Relaxed structures from a DFT study of Cp adsorbed on Si-terminated PtSi(011) (axes b < a < c)

They can include metastable forms and reference structures, such as a clean host or a free molecule. Learned potentials proposed many of the starting structures, and made any amorphous part.

A slab (C5H5Pt48Si48), relaxed in rev-vdW-DF2 with the first 48 atoms held:
106
Lattice="13.2958 0 0 -5.9615 11.8844 0 0 0 25" pbc="T T F"
Si 6.135 1.099 6
Si 12.101 1.52 6
Si 1.321 4.07 6
Si 7.286 4.491 6
Si -3.494 7.041 6
Si 2.472 7.462 6
Si 4.988 10.012 6
Si -2.342 10.433 6
Pt 3.877 0.831 6.859
Pt 8.06 2.352 6.859
Pt -0.938 3.802 6.859
Pt 3.245 5.323 6.859
Pt 7.544 6.773 6.859
Pt -1.569 8.294 6.859
Pt 2.729 9.744 6.859
Pt 6.912 11.265 6.859
Pt 10.164 0.376 7.21
Pt 1.167 1.826 7.21
Pt 5.35 3.347 7.21
Pt 9.648 4.797 7.21
Pt 0.535 6.318 7.21
Pt 4.834 7.768 7.21
Pt -4.279 9.289 7.21
Pt 0.019 10.739 7.21
Si 7.906 0.108 8.069
Si 10.422 2.658 8.069
Si 3.091 3.079 8.069
Si 5.607 5.629 8.069
Si -1.723 6.051 8.069
Si 0.793 8.601 8.069
Si 6.758 9.022 8.069
Si -4.021 11.572 8.069
Si 4.608 0.151 9.099
Si 7.124 2.701 9.099
Si -0.206 3.122 9.099
Si 2.31 5.672 9.099
Si 8.275 6.093 9.099
Si -2.505 8.643 9.099
Si 3.461 9.065 9.099
Si 5.977 11.615 9.099
Pt 0.567 0.984 9.958
Pt 4.866 2.433 9.958
Pt 9.049 3.955 9.958
Pt 0.051 5.405 9.958
Pt 4.234 6.926 9.958
Pt 8.533 8.376 9.958
Pt -0.58 9.897 9.958
Pt 3.719 11.347 9.958
Pt 5.797 9.38 10.249
Pt 6.953 0.472 10.266
Pt 11.175 1.969 10.253
Pt 2.135 3.442 10.268
Pt 6.358 4.934 10.255
Pt -2.679 6.411 10.259
Pt 1.546 7.912 10.264
Pt -3.262 10.883 10.262
Si 2.856 1.303 11.116
Si 8.944 1.641 11.116
Si -1.969 4.269 11.124
Si 4.128 4.606 11.128
Si 6.524 7.228 11.107
Si -0.684 7.577 11.121
Si 1.696 10.214 11.121
Si 7.772 10.579 11.092
Si -0.435 1.215 12.293
Si 5.542 1.657 12.286
Si 8.061 4.194 12.294
Si 0.72 4.605 12.292
Si 3.221 7.135 12.292
Si 9.222 7.575 12.285
Si -1.577 10.141 12.279
Si 4.377 10.538 12.279
Pt 10.534 0.973 13.01
Pt 5.743 3.96 13.039
Pt 0.903 6.919 13.043
Pt 5.21 8.327 13.015
Pt -3.912 9.895 13.004
Pt 0.397 11.345 13.043
Pt 1.542 2.403 13.067
Pt 10.035 5.4 13.055
Pt 3.609 0.444 13.203
Pt 7.841 1.896 13.201
Pt -1.234 3.392 13.206
Pt 3.015 4.842 13.211
Pt 7.262 6.381 13.221
Pt -1.783 7.851 13.206
Pt 2.433 9.324 13.192
Pt 6.662 10.797 13.226
Si 1.338 0.148 14.093
Si 4.961 6.104 14.139
Si 7.519 8.676 14.108
Si 3.843 2.716 14.183
Si 9.785 3.126 14.163
Si -0.992 5.688 14.168
Si 0.158 9.094 14.168
Si 2.667 11.618 14.156
C 6.809 10.714 15.496
H 5.794 10.975 15.81
C 7.313 9.327 15.922
C -5.368 11.703 15.856
H 0.248 0.761 16.309
H 6.565 8.699 16.432
C -4.394 10.897 16.649
C -4.725 9.591 16.67
H -4.135 8.802 17.137
H -3.49 11.324 17.086

A slab (C5H5Pt48Si48), relaxed in rev-vdW-DF2 with the first 48 atoms held:
106
Lattice="13.2958 0 0 -5.9615 11.8844 0 0 0 25" pbc="T T F"
Si 6.135 1.099 6
Si 12.101 1.52 6
Si 1.321 4.07 6
Si 7.286 4.491 6
Si -3.494 7.041 6
Si 2.472 7.462 6
Si 4.988 10.012 6
Si -2.342 10.433 6
Pt 3.877 0.831 6.859
Pt 8.06 2.352 6.859
Pt -0.938 3.802 6.859
Pt 3.245 5.323 6.859
Pt 7.544 6.773 6.859
Pt -1.569 8.294 6.859
Pt 2.729 9.744 6.859
Pt 6.912 11.265 6.859
Pt 10.164 0.376 7.21
Pt 1.167 1.826 7.21
Pt 5.35 3.347 7.21
Pt 9.648 4.797 7.21
Pt 0.535 6.318 7.21
Pt 4.834 7.768 7.21
Pt -4.279 9.289 7.21
Pt 0.019 10.739 7.21
Si 7.906 0.108 8.069
Si 10.422 2.658 8.069
Si 3.091 3.079 8.069
Si 5.607 5.629 8.069
Si -1.723 6.051 8.069
Si 0.793 8.601 8.069
Si 6.758 9.022 8.069
Si -4.021 11.572 8.069
Si 4.608 0.151 9.099
Si 7.124 2.701 9.099
Si -0.206 3.122 9.099
Si 2.31 5.672 9.099
Si 8.275 6.093 9.099
Si -2.505 8.643 9.099
Si 3.461 9.065 9.099
Si 5.977 11.615 9.099
Pt 0.567 0.984 9.958
Pt 4.866 2.433 9.958
Pt 9.049 3.955 9.958
Pt 0.051 5.405 9.958
Pt 4.234 6.926 9.958
Pt 8.533 8.376 9.958
Pt -0.58 9.897 9.958
Pt 3.719 11.347 9.958
Pt 11.196 1.967 10.247
Pt 6.949 0.461 10.265
Pt 2.137 3.442 10.264
Pt 6.355 4.945 10.262
Pt -2.685 6.409 10.287
Pt 1.545 7.912 10.268
Pt 5.804 9.384 10.264
Pt -3.267 10.885 10.269
Si 8.938 1.659 11.032
Si 2.84 1.3 11.127
Si -1.958 4.275 11.118
Si 4.121 4.616 11.117
Si 6.507 7.245 11.128
Si -0.687 7.583 11.13
Si 1.7 10.203 11.135
Si 7.798 10.55 11.123
Si -0.428 1.226 12.281
Si 5.5 1.641 12.274
Si 8.025 4.224 12.275
Si 0.716 4.628 12.288
Si 3.231 7.182 12.297
Si 9.202 7.574 12.3
Si -1.582 10.124 12.295
Si 4.391 10.539 12.292
Pt 10.522 0.98 12.965
Pt 1.542 2.433 13.043
Pt 5.706 3.957 13.037
Pt -3.905 9.89 13.043
Pt 7.818 1.917 13.092
Pt 9.995 5.375 13.116
Pt 0.918 6.943 13.056
Pt 5.204 8.373 13.072
Pt 0.384 11.326 13.059
Pt 3.577 0.424 13.211
Pt -1.234 3.408 13.203
Pt 3.011 4.878 13.199
Pt 7.231 6.378 13.216
Pt -1.798 7.824 13.215
Pt 6.69 10.817 13.205
Pt 2.438 9.375 13.26
Si 9.774 3.067 14.098
Si 2.657 11.715 14.097
Si 1.294 0.175 14.17
Si 3.808 2.722 14.165
Si -0.991 5.679 14.171
Si 4.95 6.102 14.18
Si 7.49 8.669 14.17
Si 0.135 9.075 14.186
H 11.063 0.894 16.068
C 10.021 1.207 16.116
C 9.563 2.579 16.098
C 8.89 0.325 16.151
C 7.721 1.197 16.425
C 8.107 2.497 16.392
H 6.701 0.831 16.536
H 7.454 3.364 16.479
H 10.19 3.353 16.561
H 3.023 11.208 16.587

A slab (C5H5Pt48Si48), relaxed in rev-vdW-DF2 with the first 48 atoms held:
106
Lattice="13.2958 0 0 -5.9615 11.8844 0 0 0 25" pbc="T T F"
Si 6.135 1.099 6
Si 12.101 1.52 6
Si 1.321 4.07 6
Si 7.286 4.491 6
Si -3.494 7.041 6
Si 2.472 7.462 6
Si 4.988 10.012 6
Si -2.342 10.433 6
Pt 3.877 0.831 6.859
Pt 8.06 2.352 6.859
Pt -0.938 3.802 6.859
Pt 3.245 5.323 6.859
Pt 7.544 6.773 6.859
Pt -1.569 8.294 6.859
Pt 2.729 9.744 6.859
Pt 6.912 11.265 6.859
Pt 10.164 0.376 7.21
Pt 1.167 1.826 7.21
Pt 5.35 3.347 7.21
Pt 9.648 4.797 7.21
Pt 0.535 6.318 7.21
Pt 4.834 7.768 7.21
Pt -4.279 9.289 7.21
Pt 0.019 10.739 7.21
Si 7.906 0.108 8.069
Si 10.422 2.658 8.069
Si 3.091 3.079 8.069
Si 5.607 5.629 8.069
Si -1.723 6.051 8.069
Si 0.793 8.601 8.069
Si 6.758 9.022 8.069
Si -4.021 11.572 8.069
Si 4.608 0.151 9.099
Si 7.124 2.701 9.099
Si -0.206 3.122 9.099
Si 2.31 5.672 9.099
Si 8.275 6.093 9.099
Si -2.505 8.643 9.099
Si 3.461 9.065 9.099
Si 5.977 11.615 9.099
Pt 0.567 0.984 9.958
Pt 4.866 2.433 9.958
Pt 9.049 3.955 9.958
Pt 0.051 5.405 9.958
Pt 4.234 6.926 9.958
Pt 8.533 8.376 9.958
Pt -0.58 9.897 9.958
Pt 3.719 11.347 9.958
Pt 6.946 0.474 10.271
Pt 11.179 1.969 10.27
Pt 2.139 3.444 10.268
Pt 6.36 4.94 10.264
Pt -2.677 6.415 10.263
Pt 1.541 7.905 10.256
Pt 5.809 9.386 10.258
Pt -3.265 10.885 10.267
Si 2.845 1.301 11.124
Si 8.938 1.657 11.108
Si -1.969 4.275 11.125
Si 4.129 4.61 11.123
Si 6.514 7.241 11.117
Si -0.691 7.584 11.121
Si 1.7 10.206 11.093
Si 7.798 10.553 11.124
Si -0.433 1.226 12.286
Si 5.544 1.639 12.285
Si 8.055 4.213 12.28
Si 0.721 4.61 12.292
Si 3.238 7.162 12.286
Si 9.2 7.594 12.292
Si -1.58 10.139 12.287
Si 4.402 10.555 12.283
Pt 10.525 0.975 13.044
Pt 1.552 2.424 13.046
Pt 5.728 3.95 13.042
Pt 0.912 6.922 13.027
Pt 5.218 8.372 13.035
Pt -3.903 9.905 13.048
Pt 10.032 5.411 13.054
Pt 0.402 11.334 13.093
Pt 3.596 0.433 13.205
Pt 7.84 1.932 13.204
Pt -1.242 3.391 13.203
Pt 3.025 4.87 13.206
Pt 7.246 6.373 13.199
Pt -1.796 7.843 13.207
Pt 2.427 9.361 13.181
Pt 6.694 10.819 13.209
Si 0.138 9.08 14.123
Si 2.659 11.673 14.109
Si 1.307 0.177 14.162
Si 3.828 2.723 14.173
Si 9.771 3.157 14.16
Si -0.998 5.686 14.173
Si 4.965 6.114 14.161
Si 7.484 8.662 14.174
H 4.404 9.705 15.84
C 2.923 11.435 16.029
C 3.411 10.035 16.14
H 9.561 0.366 16.321
C 1.571 11.402 16.621
H 6.884 0.387 16.713
C 2.403 9.263 16.657
H 2.443 8.185 16.811
C 1.266 10.107 16.953
H 0.328 9.765 17.387

A slab (C5H5Pt48Si48), relaxed in rev-vdW-DF2 with the first 48 atoms held:
106
Lattice="13.2958 0 0 -5.9615 11.8844 0 0 0 25" pbc="T T F"
Si 6.135 1.099 6
Si 12.101 1.52 6
Si 1.321 4.07 6
Si 7.286 4.491 6
Si -3.494 7.041 6
Si 2.472 7.462 6
Si 4.988 10.012 6
Si -2.342 10.433 6
Pt 3.877 0.831 6.859
Pt 8.06 2.352 6.859
Pt -0.938 3.802 6.859
Pt 3.245 5.323 6.859
Pt 7.544 6.773 6.859
Pt -1.569 8.294 6.859
Pt 2.729 9.744 6.859
Pt 6.912 11.265 6.859
Pt 10.164 0.376 7.21
Pt 1.167 1.826 7.21
Pt 5.35 3.347 7.21
Pt 9.648 4.797 7.21
Pt 0.535 6.318 7.21
Pt 4.834 7.768 7.21
Pt -4.279 9.289 7.21
Pt 0.019 10.739 7.21
Si 7.906 0.108 8.069
Si 10.422 2.658 8.069
Si 3.091 3.079 8.069
Si 5.607 5.629 8.069
Si -1.723 6.051 8.069
Si 0.793 8.601 8.069
Si 6.758 9.022 8.069
Si -4.021 11.572 8.069
Si 4.608 0.151 9.099
Si 7.124 2.701 9.099
Si -0.206 3.122 9.099
Si 2.31 5.672 9.099
Si 8.275 6.093 9.099
Si -2.505 8.643 9.099
Si 3.461 9.065 9.099
Si 5.977 11.615 9.099
Pt 0.567 0.984 9.958
Pt 4.866 2.433 9.958
Pt 9.049 3.955 9.958
Pt 0.051 5.405 9.958
Pt 4.234 6.926 9.958
Pt 8.533 8.376 9.958
Pt -0.58 9.897 9.958
Pt 3.719 11.347 9.958
Pt 6.952 0.473 10.263
Pt 11.17 1.963 10.256
Pt 2.142 3.443 10.258
Pt 6.363 4.942 10.266
Pt -2.683 6.416 10.271
Pt 1.55 7.911 10.271
Pt 5.807 9.386 10.268
Pt -3.269 10.882 10.263
Si 2.848 1.299 11.117
Si 8.938 1.642 11.122
Si -1.967 4.265 11.092
Si 4.131 4.611 11.123
Si 6.513 7.243 11.124
Si -0.691 7.599 11.109
Si 1.699 10.217 11.125
Si 7.797 10.552 11.123
Si -0.429 1.218 12.285
Si 5.534 1.652 12.291
Si 8.05 4.196 12.287
Si 0.735 4.612 12.283
Si 3.234 7.168 12.286
Si 9.212 7.581 12.285
Si -1.573 10.154 12.281
Si 4.388 10.551 12.292
Pt 10.541 0.979 13.028
Pt 1.552 2.429 13.033
Pt 5.727 3.962 13.048
Pt 0.896 6.916 13.047
Pt 5.22 8.366 13.046
Pt -3.9 9.891 13.042
Pt 10.031 5.391 13.093
Pt 0.404 11.352 13.054
Pt 3.58 0.429 13.198
Pt 7.834 1.901 13.208
Pt -1.238 3.417 13.178
Pt 3.028 4.876 13.209
Pt 7.264 6.374 13.205
Pt -1.789 7.873 13.205
Pt 2.426 9.333 13.203
Pt 6.693 10.812 13.206
Si 9.771 3.137 14.124
Si -1.01 5.729 14.111
Si 1.3 0.171 14.16
Si 3.818 2.719 14.173
Si 4.974 6.119 14.162
Si 7.496 8.665 14.173
Si 0.142 9.098 14.161
Si 2.67 11.628 14.174
H 0.802 3.818 15.819
C -0.749 5.482 16.031
C -0.202 4.103 16.127
H -0.107 6.322 16.335
C -1.176 3.284 16.636
C -2.096 5.387 16.626
H -2.781 6.227 16.728
H -1.091 2.207 16.778
C 10.95 4.077 16.944
H 10.029 3.692 17.38

A slab (C5H5Pt48Si48), relaxed in rev-vdW-DF2 with the first 48 atoms held:
106
Lattice="13.2958 0 0 -5.9615 11.8844 0 0 0 25" pbc="T T F"
Si 6.135 1.099 6
Si 12.101 1.52 6
Si 1.321 4.07 6
Si 7.286 4.491 6
Si -3.494 7.041 6
Si 2.472 7.462 6
Si 4.988 10.012 6
Si -2.342 10.433 6
Pt 3.877 0.831 6.859
Pt 8.06 2.352 6.859
Pt -0.938 3.802 6.859
Pt 3.245 5.323 6.859
Pt 7.544 6.773 6.859
Pt -1.569 8.294 6.859
Pt 2.729 9.744 6.859
Pt 6.912 11.265 6.859
Pt 10.164 0.376 7.21
Pt 1.167 1.826 7.21
Pt 5.35 3.347 7.21
Pt 9.648 4.797 7.21
Pt 0.535 6.318 7.21
Pt 4.834 7.768 7.21
Pt -4.279 9.289 7.21
Pt 0.019 10.739 7.21
Si 7.906 0.108 8.069
Si 10.422 2.658 8.069
Si 3.091 3.079 8.069
Si 5.607 5.629 8.069
Si -1.723 6.051 8.069
Si 0.793 8.601 8.069
Si 6.758 9.022 8.069
Si -4.021 11.572 8.069
Si 4.608 0.151 9.099
Si 7.124 2.701 9.099
Si -0.206 3.122 9.099
Si 2.31 5.672 9.099
Si 8.275 6.093 9.099
Si -2.505 8.643 9.099
Si 3.461 9.065 9.099
Si 5.977 11.615 9.099
Pt 0.567 0.984 9.958
Pt 4.866 2.433 9.958
Pt 9.049 3.955 9.958
Pt 0.051 5.405 9.958
Pt 4.234 6.926 9.958
Pt 8.533 8.376 9.958
Pt -0.58 9.897 9.958
Pt 3.719 11.347 9.958
Pt 6.949 0.471 10.263
Pt 11.181 1.963 10.264
Pt 2.138 3.445 10.265
Pt 6.357 4.943 10.264
Pt -2.678 6.416 10.264
Pt 1.546 7.911 10.265
Pt 5.803 9.389 10.266
Pt -3.27 10.886 10.268
Si 2.839 1.303 11.12
Si 8.94 1.637 11.091
Si -1.956 4.272 11.103
Si 4.128 4.611 11.123
Si 6.507 7.247 11.124
Si -0.685 7.588 11.117
Si 1.696 10.213 11.123
Si 7.791 10.555 11.124
Si -0.453 1.235 12.288
Si 5.511 1.654 12.283
Si 8.025 4.21 12.285
Si 0.729 4.631 12.284
Si 3.234 7.173 12.293
Si 9.19 7.595 12.291
Si -1.596 10.146 12.287
Si 4.37 10.561 12.291
Pt 1.528 2.436 13.045
Pt 10.019 5.388 13.04
Pt 5.208 8.381 13.047
Pt -3.924 9.909 13.048
Pt 0.382 11.353 13.036
Pt 10.51 0.988 13.069
Pt 5.719 3.954 13.063
Pt 0.912 6.939 13.053
Pt 3.562 0.435 13.203
Pt 7.83 1.905 13.173
Pt -1.229 3.422 13.203
Pt 3.023 4.873 13.202
Pt 7.238 6.377 13.21
Pt -1.805 7.851 13.188
Pt 2.417 9.345 13.209
Pt 6.672 10.836 13.202
Si 9.784 3.144 14.1
Si -0.994 5.704 14.125
Si 2.653 11.63 14.148
Si 1.28 0.185 14.175
Si 3.798 2.72 14.174
Si 4.958 6.12 14.175
Si 7.475 8.678 14.162
Si 0.135 9.095 14.172
C 9.566 3.268 16.039
H 8.738 5.384 16.192
H 8.664 2.683 16.27
C 9.566 4.705 16.389
H 11.202 1.729 16.454
C 10.874 2.764 16.532
C -2.514 5.021 16.935
C -1.709 3.822 17.024
H -2.204 6.011 17.267
H -0.692 3.778 17.411
